Relaxed structures from a DFT study of Bi on Si's site in SiC (P63mc); 4H polytype, hexagonal (h) Si site

They can include metastable forms, forms that only their symmetry keeps from distorting, and reference structures, such as a clean host or a free molecule. Many lattices were held, and may come from another functional.

A supercell with the defect (1 Bi, 36 C and 35 Si atoms, charge +1), relaxed in r2SCAN:
72
Lattice="9.228 0 0 4.614 7.9917 0 0 0 10.0714" pbc="T T T"
Si 9.229 5.331 0.001
Si 7.695 7.989 0.001
Si 10.763 7.989 0.001
C 1.738 2.778 1.799
C 7.492 2.777 1.799
C 4.615 7.762 1.799
C 3.074 0.001 1.893
C 6.156 0.001 1.893
C 4.615 2.669 1.88
C 3.083 5.324 1.88
C 6.147 5.324 1.88
C 9.229 5.323 1.893
Si 3.129 1.777 2.52
Si 6.1 1.777 2.52
Bi 9.229 1.775 2.531
Si 4.615 4.439 2.519
Si 7.663 4.483 2.52
Si 10.795 4.483 2.52
Si 6.177 7.056 2.52
Si 9.229 7.103 2.527
Si 12.281 7.057 2.52
C 3.072 1.777 4.412
C 6.158 1.777 4.412
C 4.615 4.439 4.409
C 7.692 4.434 4.412
C 10.766 4.434 4.412
C 6.149 7.106 4.412
C 9.229 7.103 4.417
C 12.309 7.107 4.412
C 9.229 1.775 4.68
Si 4.615 2.666 5.036
Si 3.079 5.325 5.036
Si 6.15 5.325 5.036
Si 9.229 5.328 5.042
Si 7.692 7.99 5.042
Si 10.766 7.99 5.042
Si 1.576 2.685 5.106
Si 7.653 2.685 5.106
Si 4.615 7.947 5.106
C 3.077 -0.001 6.926
C 6.153 -0.001 6.926
C 4.615 2.661 6.914
C 6.155 5.328 6.914
C 9.229 5.327 6.926
C 12.303 5.328 6.914
C 1.554 2.672 6.966
C 7.676 2.672 6.966
C 4.615 7.974 6.966
Si 1.546 0.883 7.565
Si 4.615 0.887 7.554
Si 7.684 0.883 7.565
Si 3.095 3.561 7.552
Si 6.135 3.561 7.552
Si 9.229 3.559 7.565
Si 4.615 6.194 7.552
Si 7.691 6.215 7.554
Si 10.767 6.215 7.554
C 4.615 0.888 9.449
C 3.099 3.564 9.424
C 6.13 3.564 9.424
C 4.615 6.189 9.424
C 7.69 6.214 9.449
C 10.768 6.214 9.449
C 1.54 0.886 9.457
C 7.689 0.886 9.457
C 9.229 3.553 9.457
Si 1.573 2.683 10.009
Si 7.657 2.682 10.009
Si 4.615 7.952 10.009
Si 4.615 2.665 10.062
Si 3.078 5.326 10.062
Si 6.152 5.326 10.062

A supercell with the defect (1 Bi, 128 C and 127 Si atoms, charge +1), relaxed in r2SCAN:
256
Lattice="12.304 0 0 6.152 10.6556 0 0 0 20.1428" pbc="T T T"
C 1.741 2.782 1.795
C 10.557 2.791 1.795
C 6.156 10.409 1.795
C 3.073 0.001 1.889
C 6.152 0.001 1.887
C 9.233 0.003 1.89
C 4.642 2.67 1.879
C 7.659 2.671 1.879
C 3.096 5.349 1.879
C 6.151 5.327 1.88
C 12.304 5.325 1.889
C 9.206 5.35 1.878
C 4.605 7.961 1.879
C 7.698 7.961 1.878
C 10.765 7.991 1.887
C 13.843 7.992 1.887
Si 3.146 1.781 2.517
Si 6.152 1.777 2.518
Si 9.158 1.783 2.518
Bi 12.3 1.773 2.524
Si 4.623 4.445 2.517
Si 7.681 4.446 2.517
Si 10.729 4.501 2.519
Si 13.88 4.498 2.518
Si 6.152 7.093 2.517
Si 9.228 7.104 2.518
Si 12.305 7.111 2.521
Si 15.381 7.103 2.518
Si 7.724 9.704 2.519
Si 16.889 9.703 2.518
Si 10.772 9.766 2.521
Si 13.839 9.766 2.521
C 3.075 1.781 4.412
C 6.154 1.778 4.413
C 9.233 1.782 4.412
C 4.617 4.442 4.411
C 7.691 4.442 4.411
C 10.766 4.439 4.413
C 13.845 4.438 4.412
C 6.154 7.104 4.411
C 9.23 7.106 4.413
C 12.306 7.106 4.414
C 15.382 7.105 4.413
C 7.689 9.769 4.413
C 10.768 9.77 4.414
C 13.845 9.77 4.413
C 16.924 9.769 4.412
C 12.306 1.777 4.679
Si 3.08 0 5.043
Si 6.153 0.001 5.042
Si 9.227 0 5.042
Si 4.62 2.669 5.044
Si 7.685 2.669 5.044
Si 3.083 5.331 5.044
Si 6.153 5.328 5.042
Si 9.222 5.332 5.045
Si 12.305 5.332 5.043
Si 4.616 7.985 5.044
Si 7.69 7.985 5.045
Si 10.767 7.993 5.042
Si 13.843 7.993 5.042
Si 1.578 2.688 5.109
Si 10.727 2.689 5.11
Si 6.154 10.61 5.11
C 3.075 0.001 6.927
C 6.152 0 6.925
C 9.23 0.001 6.927
C 4.615 2.665 6.928
C 7.69 2.665 6.929
C 3.077 5.328 6.929
C 6.152 5.328 6.927
C 9.227 5.328 6.929
C 12.304 5.327 6.927
C 4.615 7.991 6.929
C 7.69 7.991 6.929
C 10.766 7.992 6.925
C 13.843 7.992 6.925
C 1.553 2.673 6.97
C 10.751 2.673 6.97
C 6.152 10.638 6.97
Si 1.543 0.884 7.579
Si 4.615 0.887 7.561
Si 7.688 0.888 7.561
Si 10.76 0.884 7.579
Si 3.088 3.558 7.582
Si 6.151 3.552 7.562
Si 9.215 3.559 7.582
Si 12.303 3.558 7.579
Si 4.614 6.215 7.562
Si 7.689 6.215 7.562
Si 10.765 6.216 7.561
Si 13.842 6.216 7.561
Si 6.151 8.864 7.582
Si 9.228 8.878 7.561
Si 12.303 8.879 7.559
Si 15.379 8.878 7.561
C 12.302 8.878 9.449
C 1.537 0.885 9.462
C 4.612 0.886 9.451
C 7.688 0.887 9.451
C 10.763 0.886 9.462
C 6.15 3.55 9.451
C 3.079 3.553 9.464
C 9.221 3.553 9.464
C 12.302 3.552 9.462
C 4.612 6.214 9.452
C 7.688 6.214 9.452
C 10.764 6.214 9.451
C 13.84 6.214 9.451
C 6.15 8.872 9.464
C 9.226 8.878 9.451
C 15.378 8.878 9.451
Si 1.539 2.664 10.082
Si 4.616 2.662 10.08
Si 7.686 2.663 10.08
Si 10.763 2.664 10.082
Si 3.076 5.329 10.08
Si 6.151 5.327 10.075
Si 9.226 5.329 10.08
Si 12.303 5.33 10.079
Si 4.611 7.989 10.08
Si 7.691 7.989 10.08
Si 10.766 7.991 10.074
Si 13.84 7.991 10.074
Si 6.151 10.652 10.082
Si 9.229 10.653 10.079
Si 12.303 10.654 10.074
Si 15.377 10.653 10.079
C 0 -0.001 11.965
C 3.077 -0.001 11.963
C 9.227 -0.001 11.963
C 1.538 2.664 11.965
C 4.615 2.663 11.963
C 7.689 2.663 11.963
C 10.765 2.664 11.965
C 6.152 5.328 11.959
C 9.228 5.329 11.963
C 12.304 5.329 11.963
C 15.379 5.329 11.963
C 7.691 7.991 11.963
C 10.767 7.992 11.959
C 13.841 7.992 11.959
C 16.916 7.991 11.963
C 12.304 10.654 11.959
Si 3.077 1.776 12.591
Si 6.153 1.774 12.59
Si 9.228 1.776 12.591
Si 12.305 1.776 12.592
Si 4.615 4.44 12.589
Si 7.69 4.441 12.589
Si 10.767 4.441 12.591
Si 13.842 4.441 12.591
Si 6.153 7.104 12.589
Si 9.23 7.105 12.59
Si 12.305 7.105 12.591
Si 15.379 7.105 12.59
Si 7.692 9.768 12.591
Si 10.768 9.768 12.591
Si 13.842 9.768 12.591
Si 16.918 9.768 12.591
C 3.078 1.777 14.483
C 6.154 1.775 14.48
C 9.23 1.777 14.483
C 12.306 1.778 14.484
C 4.616 4.441 14.48
C 7.692 4.441 14.48
C 10.768 4.442 14.483
C 13.843 4.442 14.483
C 6.154 7.106 14.48
C 9.232 7.107 14.48
C 12.306 7.106 14.484
C 15.38 7.107 14.48
C 7.693 9.77 14.483
C 10.769 9.769 14.484
C 13.843 9.769 14.484
C 16.919 9.77 14.483
Si 0.001 0 15.101
Si 3.078 0 15.102
Si 6.153 0 15.104
Si 9.228 0 15.103
Si 1.539 2.665 15.101
Si 4.617 2.663 15.098
Si 7.689 2.663 15.098
Si 10.766 2.665 15.101
Si 3.077 5.331 15.098
Si 6.153 5.329 15.099
Si 9.229 5.331 15.098
Si 12.305 5.33 15.102
Si 4.613 7.991 15.098
Si 7.693 7.991 15.097
Si 10.768 7.993 15.104
Si 13.842 7.993 15.104
C 3.077 -0.001 16.992
C 6.152 0 16.994
C 9.227 0 16.993
C 1.54 2.665 16.991
C 4.618 2.662 16.983
C 7.686 2.662 16.983
C 10.764 2.666 16.992
C 6.152 5.328 16.986
C 9.228 5.333 16.983
C 12.304 5.329 16.992
C 15.38 5.332 16.983
C 7.694 7.989 16.983
C 10.767 7.992 16.994
C 13.842 7.992 16.994
C 16.914 7.989 16.983
C 6.152 10.653 16.992
Si 1.54 0.886 17.611
Si 4.614 0.888 17.618
Si 7.688 0.888 17.618
Si 10.763 0.886 17.611
Si 3.087 3.558 17.599
Si 6.151 3.552 17.611
Si 9.215 3.558 17.598
Si 12.303 3.554 17.611
Si 4.614 6.214 17.611
Si 7.688 6.215 17.611
Si 10.764 6.216 17.618
Si 13.842 6.216 17.618
Si 6.151 8.865 17.598
Si 9.228 8.878 17.618
Si 12.303 8.879 17.622
Si 15.379 8.878 17.618
C 1.536 0.886 19.516
C 4.612 0.887 19.516
C 7.688 0.887 19.516
C 10.765 0.887 19.517
C 3.098 3.564 19.484
C 6.149 3.552 19.506
C 9.201 3.565 19.483
C 12.302 3.551 19.515
C 4.614 6.212 19.506
C 7.685 6.212 19.506
C 10.763 6.214 19.516
C 13.841 6.214 19.516
C 6.15 8.848 19.483
C 9.225 8.877 19.516
C 12.302 8.878 19.518
C 15.379 8.877 19.516
Si 1.572 2.684 20.072
Si 4.622 2.665 20.129
Si 7.679 2.666 20.128
Si 10.728 2.686 20.071
Si 3.081 5.334 20.128
Si 6.151 5.327 20.131
Si 9.22 5.334 20.128
Si 12.303 5.332 20.136
Si 4.61 7.98 20.128
Si 7.692 7.981 20.128
Si 10.766 7.991 20.139
Si 13.841 7.991 20.139
Si 6.152 10.611 20.071
Si 9.231 10.652 20.136
Si 12.303 10.654 20.139
Si 15.376 10.653 20.137

A supercell with the defect (1 Bi, 36 C and 35 Si atoms, charge +1), relaxed in HSE06 with r2SCAN's correction to the forces for the k-mesh:
72
Lattice="9.2062 0 0 4.6031 7.9728 0 0 0 10.0483" pbc="T T T"
Si 9.203 5.317 -0.001
Si 7.672 7.968 -0.001
Si 10.733 7.968 -0.001
C 1.726 2.768 1.797
C 7.48 2.766 1.797
C 4.602 7.752 1.797
C 3.065 0.001 1.888
C 6.14 0.001 1.888
C 4.603 2.664 1.874
C 3.074 5.311 1.874
C 6.131 5.311 1.874
C 9.206 5.31 1.888
Si 3.123 1.775 2.514
Si 6.088 1.775 2.514
Bi 9.209 1.774 2.523
Si 4.606 4.431 2.512
Si 7.646 4.474 2.514
Si 10.771 4.475 2.514
Si 6.164 7.043 2.514
Si 12.253 7.043 2.514
Si 9.208 7.088 2.52
C 3.069 1.779 4.4
C 6.148 1.779 4.4
C 4.609 4.435 4.397
C 7.679 4.429 4.4
C 10.745 4.43 4.4
C 6.139 7.096 4.4
C 9.212 7.092 4.405
C 12.285 7.097 4.4
C 9.212 1.778 4.658
Si 3.072 0.003 5.029
Si 6.139 0.003 5.029
Si 4.606 2.663 5.023
Si 3.074 5.317 5.023
Si 6.138 5.317 5.023
Si 9.209 5.319 5.029
Si 1.574 2.682 5.092
Si 7.637 2.682 5.092
Si 4.606 7.933 5.092
C 3.069 0 6.909
C 6.138 0 6.909
C 1.549 2.666 6.949
C 4.604 2.655 6.897
C 7.658 2.666 6.949
C 6.14 5.316 6.897
C 9.207 5.315 6.909
C 12.273 5.316 6.897
C 4.603 7.956 6.949
Si 1.539 0.879 7.547
Si 4.601 0.884 7.536
Si 7.662 0.879 7.547
Si 9.204 3.549 7.547
Si 3.084 3.552 7.534
Si 6.117 3.551 7.534
Si 4.601 6.178 7.534
Si 7.669 6.198 7.536
Si 10.739 6.198 7.536
C 1.529 0.88 9.435
C 4.596 0.882 9.426
C 7.664 0.879 9.435
C 9.2 3.54 9.435
C 3.085 3.551 9.402
C 6.108 3.551 9.402
C 4.597 6.17 9.402
C 7.664 6.195 9.426
C 10.735 6.195 9.426
Si 1.565 2.675 9.985
Si 4.6 2.657 10.038
Si 7.635 2.674 9.985
Si 3.067 5.312 10.038
Si 6.133 5.312 10.038
Si 4.6 7.932 9.985

A supercell with the defect (1 Bi, 36 C and 35 Si atoms, charge +1), relaxed in PBEsol with r2SCAN's correction to the forces for the k-mesh:
72
Lattice="9.2371 0 0 4.6185 7.9995 0 0 0 10.0796" pbc="T T T"
Si 9.233 5.335 0
Si 7.697 7.995 0
Si 10.769 7.995 0
C 1.738 2.781 1.798
C 7.498 2.78 1.798
C 4.618 7.769 1.798
C 3.076 0.001 1.893
C 6.161 0.001 1.893
C 4.618 2.673 1.88
C 3.085 5.328 1.88
C 6.152 5.329 1.88
C 9.237 5.329 1.893
Si 3.133 1.78 2.522
Si 6.108 1.78 2.522
Bi 9.24 1.779 2.533
Si 4.621 4.446 2.52
Si 7.673 4.49 2.522
Si 10.806 4.491 2.522
Si 6.186 7.066 2.522
Si 9.239 7.112 2.528
Si 12.293 7.067 2.522
C 3.08 1.785 4.414
C 6.169 1.785 4.414
C 7.706 4.445 4.414
C 10.781 4.446 4.414
C 4.625 4.45 4.411
C 6.161 7.121 4.414
C 9.243 7.117 4.419
C 12.326 7.121 4.414
C 9.243 1.784 4.685
Si 3.083 0.003 5.045
Si 6.16 0.003 5.045
Si 4.621 2.673 5.038
Si 3.084 5.335 5.038
Si 6.159 5.335 5.038
Si 9.24 5.337 5.045
Si 1.581 2.693 5.109
Si 7.661 2.693 5.109
Si 4.622 7.958 5.109
C 3.079 0 6.93
C 6.159 0 6.93
C 4.619 2.663 6.918
C 6.161 5.334 6.918
C 9.238 5.333 6.93
C 12.314 5.334 6.918
C 1.555 2.675 6.973
C 7.683 2.675 6.973
C 4.619 7.982 6.973
Si 1.545 0.882 7.57
Si 4.616 0.887 7.559
Si 7.688 0.882 7.57
Si 3.096 3.564 7.557
Si 6.137 3.563 7.557
Si 9.235 3.561 7.57
Si 4.617 6.198 7.557
Si 7.695 6.219 7.559
Si 10.775 6.219 7.559
C 3.095 3.564 9.431
C 6.127 3.563 9.431
C 4.612 6.189 9.431
C 1.534 0.882 9.464
C 4.611 0.884 9.455
C 7.689 0.882 9.464
C 9.23 3.552 9.464
C 7.69 6.216 9.456
C 10.771 6.216 9.456
Si 1.569 2.683 10.014
Si 7.66 2.683 10.014
Si 4.615 7.959 10.014
Si 4.614 2.665 10.07
Si 3.076 5.33 10.07
Si 6.153 5.33 10.07
